Relaxed structures: TaV3Ga2C2

The amount of Fe in TaV3Ga2C2 was varied, by putting it in place of one V atom (site 1 of 3) in cells of 32 and 16 atoms. In each cell the atoms and the lattice relaxed.

TaV3Ga2C2 (P3m1), relaxed in PBEsol:
{"group": "P3m1", "cell": {"a": 2.963, "c": 12.893}, "sites": [["C", "1c", "2/3", "1/3", 0.4154], ["C", "1c", "2/3", "1/3", 0.8996], ["Ga", "1a", 0, 0, 0.6584], ["Ga", "1b", "1/3", "2/3", 0.1735], ["Ta", "1a", 0, 0, 0.0003], ["V", "1a", 0, 0, 0.3327], ["V", "1b", "1/3", "2/3", 0.498], ["V", "1b", "1/3", "2/3", 0.8189]]}

TaV3Ga2C2 (P3m1), relaxed in HSE06:
{"group": "P3m1", "cell": {"a": 2.966, "c": 12.913}, "sites": [["C", "1c", "2/3", "1/3", 0.4155], ["C", "1c", "2/3", "1/3", 0.8986], ["Ga", "1a", 0, 0, 0.6582], ["Ga", "1b", "1/3", "2/3", 0.1741], ["Ta", "1a", 0, 0, 0.9999], ["V", "1a", 0, 0, 0.334], ["V", "1b", "1/3", "2/3", 0.4971], ["V", "1b", "1/3", "2/3", 0.8194]]}

Fe substituting for V (site 1 of 3) in TaV3Ga2C2 (P3m1), 8.33% Fe, spin-polarized, relaxed in r2SCAN:
{"group": "P3m1", "cell": {"a": 5.964, "c": 12.904}, "sites": [["C", "1b", "1/3", "2/3", 0.4135], ["C", "1b", "1/3", "2/3", 0.9001], ["C", "3d", 0.3339, 0.1669, 0.8998], ["C", "3d", 0.3386, 0.1693, 0.4152], ["Fe", "1a", 0, 0, 0.3333], ["Ga", "1a", 0, 0, 0.6582], ["Ga", "1c", "2/3", "1/3", 0.1742], ["Ga", "3d", 0.0037, 0.5019, 0.6579], ["Ga", "3d", 0.1632, 0.3263, 0.1743], ["Ta", "1a", 0, 0, 0.0005], ["Ta", "3d", 0.0001, 0.5, 0.0019], ["V", "1c", "2/3", "1/3", 0.5005], ["V", "1c", "2/3", "1/3", 0.8177], ["V", "3d", 0.1658, 0.3315, 0.4961], ["V", "3d", 0.1667, 0.3335, 0.8188], ["V", "3d", 0.5004, 0.0007, 0.3322]]}

Fe substituting for V (site 1 of 3) in TaV3Ga2C2 (P3m1), 8.33% Fe, spin-polarized, relaxed in PBEsol:
{"group": "P3m1", "cell": {"a": 5.921, "c": 12.818}, "sites": [["C", "1b", "1/3", "2/3", 0.4137], ["C", "1b", "1/3", "2/3", 0.9003], ["C", "3d", 0.3347, 0.1673, 0.9001], ["C", "3d", 0.3359, 0.168, 0.4139], ["Fe", "1a", 0, 0, 0.3371], ["Ga", "1a", 0, 0, 0.6579], ["Ga", "1c", "2/3", "1/3", 0.1745], ["Ga", "3d", 0.0016, 0.5008, 0.6575], ["Ga", "3d", 0.1612, 0.3224, 0.1757], ["Ta", "1a", 0, 0, 0.9995], ["Ta", "3d", 0.0004, 0.5002, 0.0025], ["V", "1c", "2/3", "1/3", 0.4987], ["V", "1c", "2/3", "1/3", 0.8183], ["V", "3d", 0.0015, 0.5008, 0.3313], ["V", "3d", 0.1664, 0.3327, 0.4962], ["V", "3d", 0.1669, 0.3337, 0.8185]]}

Fe substituting for V (site 1 of 3) in TaV3Ga2C2 (P3m1), 16.7% Fe, spin-polarized, relaxed in r2SCAN:
16
Lattice="2.9826 0 0 -1.4913 2.583 0 0 0 25.595" pbc="T T T"
Ta 0 0 0.113
Ga 0 1.722 2.326
Fe 0 0 4.23
C 1.491 0.861 5.245
V 0 1.722 6.26
Ga 0 0 8.34
V 0 1.722 10.411
C 1.491 0.861 11.46
Ta 0 0 12.773
Ga 0 1.722 15
V 0 0 17.059
C 1.491 0.861 18.129
V 0 1.722 19.199
Ga 0 0 21.272
V 0 1.722 23.346
C 1.491 0.861 24.394

Fe substituting for V (site 1 of 3) in TaV3Ga2C2 (P3m1), 16.7% Fe, spin-polarized, relaxed in PBEsol:
16
Lattice="2.9667 0 0 -1.4833 2.5692 0 0 0 25.4117" pbc="T T T"
Ta 0 0 0.119
Ga 0 1.713 2.346
Fe 0 0 4.257
C 1.483 0.856 5.139
V 0 1.713 6.208
Ga 0 0 8.261
V 0 1.713 10.323
C 1.483 0.856 11.365
Ta 0 0 12.663
Ga 0 1.713 14.889
V 0 0 16.937
C 1.483 0.856 18.001
V 0 1.713 19.065
Ga 0 0 21.128
V 0 1.713 23.191
C 1.483 0.856 24.235
